Relaxed structures: R-3 BaSnF6(11-20) on P-3m1 ZrS2(0001)

3 cells of BaSnF6(11-20) on 8 of ZrS2(0001), with [0001] along [11-20]; the film is strained by +0.5% and +0.5% in the plane and −0.2% along its normal. The learned potential PET-MAD placed the film on the substrate, for up to three pairs of terminations. DFT then relaxed up to 6 Å on each side of the interface, with the rest of the substrate held and the rest of the film rigid, and the same atoms of each slab alone.

The interface (15 Ba, 90 F, 64 S, 15 Sn and 32 Zr atoms), relaxed in r2SCAN+rVV10:
216
Lattice="7.3558 0 0 0 12.7406 0 0 0 53.76" pbc="T T F"
S 1.838 1.054 6.697
S 5.516 1.054 6.697
S 3.677 4.239 6.697
S 7.355 4.239 6.697
S 1.838 7.425 6.697
S 5.516 7.425 6.697
S 3.677 10.61 6.697
S 7.355 10.61 6.697
Zr 1.835 3.173 8.136
Zr 5.513 3.173 8.136
Zr 3.674 6.358 8.136
Zr 7.352 6.358 8.136
Zr 1.835 9.543 8.136
Zr 5.513 9.543 8.136
Zr 3.674 12.728 8.136
Zr 7.352 12.728 8.136
S 0 2.119 9.569
S 3.678 2.119 9.569
S 1.839 5.305 9.569
S 5.517 5.305 9.569
S 0 8.49 9.569
S 3.678 8.49 9.569
S 1.839 11.675 9.569
S 5.517 11.675 9.569
S 1.839 1.062 12.491
S 5.517 1.062 12.491
S 0 4.247 12.491
S 3.678 4.247 12.491
S 1.839 7.432 12.491
S 5.517 7.432 12.491
S 0 10.617 12.491
S 3.678 10.617 12.491
Zr 0 0 13.932
Zr 3.678 0 13.932
Zr 1.839 3.185 13.932
Zr 5.517 3.185 13.932
Zr 0 6.37 13.932
Zr 3.678 6.37 13.932
Zr 1.839 9.555 13.932
Zr 5.517 9.555 13.932
S 0 2.123 15.373
S 3.678 2.123 15.373
S 1.839 5.309 15.373
S 5.517 5.309 15.373
S 0 8.494 15.373
S 3.678 8.494 15.373
S 1.839 11.679 15.373
S 5.517 11.679 15.373
S 1.839 1.062 18.348
S 5.517 1.062 18.348
S 0 4.247 18.348
S 3.678 4.247 18.348
S 1.839 7.432 18.348
S 5.517 7.432 18.348
S 0 10.617 18.348
S 3.678 10.617 18.348
Zr 0 0 19.789
Zr 3.678 0 19.789
Zr 1.839 3.185 19.789
Zr 5.517 3.185 19.789
Zr 0 6.37 19.789
Zr 3.678 6.37 19.789
Zr 1.839 9.555 19.789
Zr 5.517 9.555 19.789
S 0 2.123 21.229
S 3.678 2.123 21.229
S 1.839 5.309 21.229
S 5.517 5.309 21.229
S 0 8.494 21.229
S 3.678 8.494 21.229
S 1.839 11.679 21.229
S 5.517 11.679 21.229
S 1.859 1.066 24.179
S 5.519 1.051 24.172
S 3.679 4.243 24.162
S 0.029 4.27 24.185
S 1.817 7.431 24.186
S 5.543 7.453 24.204
S 3.695 10.614 24.202
S 7.337 10.602 24.199
Zr 0.015 0.005 25.613
Zr 3.682 0.003 25.632
Zr 1.853 3.185 25.624
Zr 5.537 3.189 25.591
Zr 3.686 6.377 25.589
Zr 1.844 9.563 25.623
Zr 0.001 6.37 25.661
Zr 5.511 9.559 25.676
S 0.013 2.132 27.029
S 5.502 5.298 27.032
S 3.653 8.472 27.046
S 1.839 11.689 27.04
S 3.706 2.138 27.069
S 1.868 5.31 27.086
S 0.009 8.5 27.12
S 5.526 11.701 27.097
F 2.138 0.838 29.498
F 7.16 5.005 29.536
F 4.782 9.358 29.566
F 4.46 6.398 29.816
F 2.027 10.594 29.824
F 6.771 2.132 29.916
F 4.535 3.853 30.462
F 2.186 8.068 30.467
F 7.008 12.309 30.46
Sn 0.794 1.137 30.887
Sn 5.761 5.375 30.858
Sn 3.352 9.626 30.885
Ba 4.463 1.186 31.009
Ba 2.092 5.427 30.994
Ba 7.042 9.664 31.006
F 6.923 6.957 31.235
F 1.944 2.724 31.267
F 4.433 11.244 31.301
F 2.026 0.094 32.043
F 6.939 4.334 32.065
F 4.547 8.586 32.069
F 6.966 1.482 32.445
F 4.553 5.77 32.394
F 2.118 9.993 32.408
F 4.505 2.887 33.093
F 2.066 7.13 33.098
F 6.973 11.371 33.102
F 4.534 0.148 33.529
F 2.093 4.392 33.519
F 7.003 8.636 33.516
F 2.088 1.797 34.189
F 6.992 6.045 34.193
F 4.539 10.292 34.196
Sn 3.309 3.284 34.614
Ba 6.987 3.274 34.569
Sn 0.86 7.529 34.614
Ba 4.541 7.519 34.57
Ba 2.086 11.766 34.569
Sn 5.762 11.779 34.611
F 6.995 0.52 35.016
F 4.543 4.767 35.016
F 2.091 9.013 35.016
F 4.548 2.184 35.685
F 2.096 6.431 35.685
F 7 10.678 35.685
F 2.078 3.68 36.099
F 6.981 7.927 36.099
F 4.53 12.174 36.099
F 2.095 0.772 36.746
F 6.999 5.019 36.746
F 4.547 9.266 36.746
F 6.979 2.268 37.16
F 4.527 6.515 37.16
F 2.075 10.762 37.16
F 4.535 3.931 37.828
F 2.083 8.178 37.828
F 6.987 12.425 37.828
Sn 0.86 1.164 38.249
Ba 4.538 1.161 38.249
Ba 2.086 5.408 38.249
Sn 5.764 5.411 38.249
Sn 3.312 9.658 38.249
Ba 6.99 9.655 38.249
F 2.091 2.643 38.668
F 6.995 6.89 38.668
F 4.543 11.137 38.668
F 2.096 0.06 39.337
F 7 4.307 39.337
F 4.548 8.554 39.337
F 6.981 1.557 39.751
F 4.53 5.804 39.751
F 2.078 10.05 39.751
F 4.547 2.895 40.398
F 2.095 7.142 40.398
F 6.999 11.389 40.398
F 4.527 0.145 40.812
F 2.075 4.391 40.812
F 6.979 8.638 40.812
F 2.083 1.807 41.48
F 6.987 6.054 41.48
F 4.535 10.301 41.48
Sn 3.315 3.293 41.885
Sn 0.863 7.54 41.885
Sn 5.767 11.787 41.885
Ba 6.99 3.301 41.96
Ba 4.538 7.548 41.96
Ba 2.086 11.795 41.96
F 6.99 0.532 42.321
F 4.538 4.779 42.321
F 2.086 9.026 42.321
F 4.537 2.186 42.979
F 2.085 6.433 42.979
F 6.989 10.68 42.979
F 2.103 3.685 43.399
F 7.007 7.932 43.399
F 4.555 12.179 43.399
F 2.074 0.816 44.153
F 6.978 5.063 44.153
F 4.526 9.31 44.153
F 7.025 2.228 44.493
F 4.573 6.475 44.493
F 2.121 10.722 44.493
F 4.65 3.85 45.278
F 2.198 8.097 45.278
F 7.102 12.344 45.278
Ba 4.542 1.147 45.49
Ba 2.09 5.394 45.49
Ba 6.994 9.641 45.49
Sn 0.868 1.204 45.707
Sn 5.772 5.45 45.707
Sn 3.32 9.697 45.707
F 2.047 2.772 46.063
F 6.95 7.019 46.063
F 4.499 11.266 46.063
F 2.213 0.253 46.761
F 7.117 4.499 46.761
F 4.665 8.746 46.761
F 6.829 1.505 47.05
F 4.377 5.752 47.05
F 1.925 9.999 47.05

The strained slab of R-3 BaSnF6(11-20) alone (15 Ba, 90 F and 15 Sn atoms), relaxed in r2SCAN+rVV10:
120
Lattice="7.3558 0 0 0 12.7406 0 0 0 30.72" pbc="T T F"
F 2.228 0.819 6.586
F 7.133 5.065 6.586
F 4.682 9.312 6.586
F 6.857 2.084 6.885
F 4.407 6.332 6.885
F 1.955 10.578 6.884
F 4.574 3.809 7.578
F 2.124 8.056 7.577
F 7.027 12.302 7.577
Sn 0.844 1.13 7.933
Sn 5.749 5.377 7.933
Sn 3.297 9.624 7.933
Ba 4.52 1.181 8.129
Ba 2.069 5.427 8.129
Ba 6.974 9.674 8.129
F 1.969 2.73 8.339
F 6.875 6.976 8.339
F 4.422 11.224 8.339
F 2.049 0.108 9.136
F 6.953 4.354 9.136
F 4.502 8.601 9.136
F 6.996 1.518 9.479
F 4.545 5.766 9.479
F 2.093 10.012 9.478
F 4.515 2.886 10.214
F 2.063 7.133 10.214
F 6.967 11.38 10.214
F 4.541 0.142 10.631
F 2.089 4.389 10.63
F 6.993 8.636 10.63
F 2.089 1.799 11.299
F 6.993 6.045 11.299
F 4.541 10.292 11.299
Sn 3.309 3.285 11.729
Ba 6.988 3.275 11.666
Sn 0.857 7.532 11.729
Ba 4.536 7.522 11.666
Ba 2.084 11.769 11.666
Sn 5.761 11.779 11.729
F 6.993 0.522 12.128
F 4.541 4.769 12.128
F 2.089 9.016 12.128
F 4.547 2.186 12.797
F 2.095 6.433 12.797
F 6.999 10.68 12.797
F 2.076 3.683 13.211
F 6.98 7.93 13.211
F 4.528 12.176 13.211
F 2.094 0.774 13.858
F 6.998 5.021 13.858
F 4.546 9.268 13.858
F 6.978 2.271 14.272
F 4.526 6.517 14.272
F 2.074 10.764 14.272
F 4.533 3.933 14.94
F 2.081 8.18 14.94
F 6.985 12.427 14.94
Sn 0.859 1.167 15.361
Ba 4.537 1.164 15.361
Ba 2.085 5.411 15.361
Sn 5.763 5.413 15.361
Sn 3.311 9.66 15.361
Ba 6.989 9.658 15.361
F 2.089 2.646 15.78
F 6.993 6.893 15.78
F 4.541 11.139 15.78
F 2.095 0.063 16.449
F 6.999 4.31 16.449
F 4.547 8.557 16.449
F 6.98 1.559 16.863
F 4.528 5.806 16.863
F 2.076 10.053 16.863
F 4.546 2.898 17.51
F 2.094 7.145 17.51
F 6.998 11.392 17.51
F 4.526 0.147 17.924
F 2.074 4.394 17.924
F 6.978 8.641 17.924
F 2.081 1.81 18.592
F 6.985 6.057 18.592
F 4.533 10.304 18.592
Sn 3.314 3.296 18.997
Sn 0.862 7.543 18.997
Sn 5.766 11.79 18.997
Ba 6.989 3.304 19.072
Ba 4.537 7.551 19.072
Ba 2.085 11.797 19.072
F 6.989 0.535 19.433
F 4.537 4.782 19.433
F 2.085 9.028 19.433
F 4.536 2.188 20.091
F 2.084 6.435 20.091
F 6.988 10.682 20.091
F 2.102 3.688 20.511
F 7.006 7.935 20.511
F 4.554 12.181 20.511
F 2.072 0.819 21.265
F 6.976 5.066 21.265
F 4.524 9.312 21.265
F 7.024 2.231 21.605
F 4.572 6.477 21.605
F 2.12 10.724 21.605
F 4.649 3.852 22.39
F 2.197 8.099 22.39
F 7.101 12.346 22.39
Ba 4.541 1.15 22.602
Ba 2.089 5.396 22.602
Ba 6.993 9.643 22.602
Sn 0.867 1.206 22.819
Sn 5.771 5.453 22.819
Sn 3.319 9.7 22.819
F 2.045 2.775 23.175
F 6.949 7.022 23.175
F 4.497 11.268 23.175
F 2.212 0.255 23.872
F 7.116 4.502 23.872
F 4.664 8.749 23.872
F 6.827 1.508 24.162
F 4.375 5.754 24.162
F 1.923 10.001 24.162
